Relaxed structures: P63mc CdSe(10-10) on R-3m UO2F2(0001)

1 cell of CdSe(10-10) on 2 of UO2F2(0001), with [1-210] along [1-210]; the film is strained by +3.2% and −3.0% in the plane and +0.1% along its normal. The learned potential PET-MAD placed the film on the substrate, for up to three pairs of terminations. DFT then relaxed up to 6 Å on each side of the interface, with the rest of the substrate held and the rest of the film rigid, and the same atoms of each slab alone.

The interface (12 Cd, 16 F, 16 O, 12 Se and 8 U atoms), relaxed in r2SCAN+rVV10:
64
Lattice="4.2003 0 0 0 7.2751 0 0 0 53.76" pbc="T T F"
O 2.109 3.624 6.661
O 0.009 7.262 6.661
F 2.101 1.199 8.445
F 0.001 2.412 8.404
U 2.104 3.629 8.415
F 0.001 4.837 8.445
F 2.101 6.05 8.404
U 0.004 7.267 8.415
O 2.106 3.633 10.171
O 0.006 7.271 10.171
O 0 2.425 11.653
O 2.1 6.063 11.653
F 0 0 13.449
F 2.1 1.212 13.387
U 0 2.425 13.418
F 2.1 3.638 13.449
F 0 4.85 13.387
U 2.1 6.063 13.418
O 0 2.425 15.183
O 2.1 6.063 15.183
O 2.1 1.212 16.594
O 0 4.85 16.594
F 0 0 18.328
F 2.1 3.638 18.328
U 2.1 1.212 18.359
F 0 2.425 18.39
U 0 4.85 18.359
F 2.1 6.063 18.39
O 2.1 1.254 20.111
O 0 4.805 20.104
O 4.198 7.117 21.636
O 2.098 4.04 21.808
F 2.098 1.341 23.157
F 4.198 2.584 23.165
U 4.198 0.137 23.358
U 2.098 3.737 23.527
F 2.097 6.219 23.484
F 4.198 4.963 23.816
O 4.198 0.561 25.068
O 2.097 3.207 25.217
Se 2.099 6.052 26.798
Cd 2.097 1.289 27.292
Cd 4.2 5.27 28.13
Se 4.198 2.561 28.194
Se 0.001 6.206 30.63
Cd 0 1.596 30.663
Se 2.1 2.577 31.929
Cd 2.101 5.253 31.91
Cd 2.1 1.615 34.4
Se 2.102 6.217 34.38
Se 0 2.577 35.683
Cd 0.001 5.253 35.663
Se 0.002 6.217 38.134
Cd 0 1.615 38.154
Se 2.1 2.577 39.437
Cd 2.101 5.253 39.417
Cd 2.1 1.615 41.908
Se 2.102 6.217 41.888
Cd 0.002 5.209 43.119
Se 0 2.543 43.218
Se 0 6.13 45.622
Cd 0.004 1.603 45.738
Cd 2.1 4.708 46.262
Se 2.104 2.333 47.12

The strained slab of P63mc CdSe(10-10) alone (12 Cd and 12 Se atoms), relaxed in r2SCAN+rVV10:
24
Lattice="4.2003 0 0 0 7.2751 0 0 0 33.6" pbc="T T F"
Se 2.1 5.961 6.593
Cd 2.108 1.061 7.448
Cd 0.001 5.224 7.966
Se 0.004 2.477 8.087
Se 0.002 6.161 10.488
Cd 0.004 1.552 10.586
Se 2.103 2.561 11.817
Cd 2.103 5.237 11.797
Cd 2.102 1.599 14.288
Se 2.104 6.201 14.268
Se 0.002 2.561 15.571
Cd 0.003 5.237 15.551
Cd 0.002 1.599 18.041
Se 0.004 6.201 18.022
Se 2.103 2.561 19.325
Cd 2.103 5.237 19.305
Cd 2.102 1.599 21.795
Se 2.104 6.201 21.776
Cd 0.004 5.192 23.007
Se 0.002 2.527 23.106
Se 0.002 6.113 25.51
Cd 0.006 1.587 25.626
Cd 2.102 4.692 26.15
Se 2.106 2.317 27.008
